Relaxed structures from a DFT study of Ti5O9 (P-1)

They can include metastable forms and reference structures, such as a clean host or a free molecule. Learned potentials proposed many of the starting structures, and made any amorphous part.

A crystal (Ti5O9), relaxed in rev-vdW-DF2:
{"group": "P-1", "cell": {"a": 5.567, "b": 7.147, "c": 8.486, "alpha": 69.47, "beta": 74.84, "gamma": 71.41}, "sites": [["O", "2i", 0.0211, 0.6897, 0.765], ["O", "2i", 0.0707, 0.6928, 0.4211], ["O", "2i", 0.0807, 0.6963, 0.0824], ["O", "2i", 0.2625, 0.9602, 0.1373], ["O", "2i", 0.2828, 0.9852, 0.7969], ["O", "2i", 0.311, 0.967, 0.4583], ["O", "2i", 0.3697, 0.3515, 0.9805], ["O", "2i", 0.4093, 0.3481, 0.3222], ["O", "2i", 0.414, 0.367, 0.6349], ["Ti", "1a", 0, 0, 0], ["Ti", "1c", 0, 0.5, 0], ["Ti", "2i", 0.2787, 0.1781, 0.5726], ["Ti", "2i", 0.2817, 0.6711, 0.5776], ["Ti", "2i", 0.3443, 0.6577, 0.2055], ["Ti", "2i", 0.3514, 0.1519, 0.2088]]}
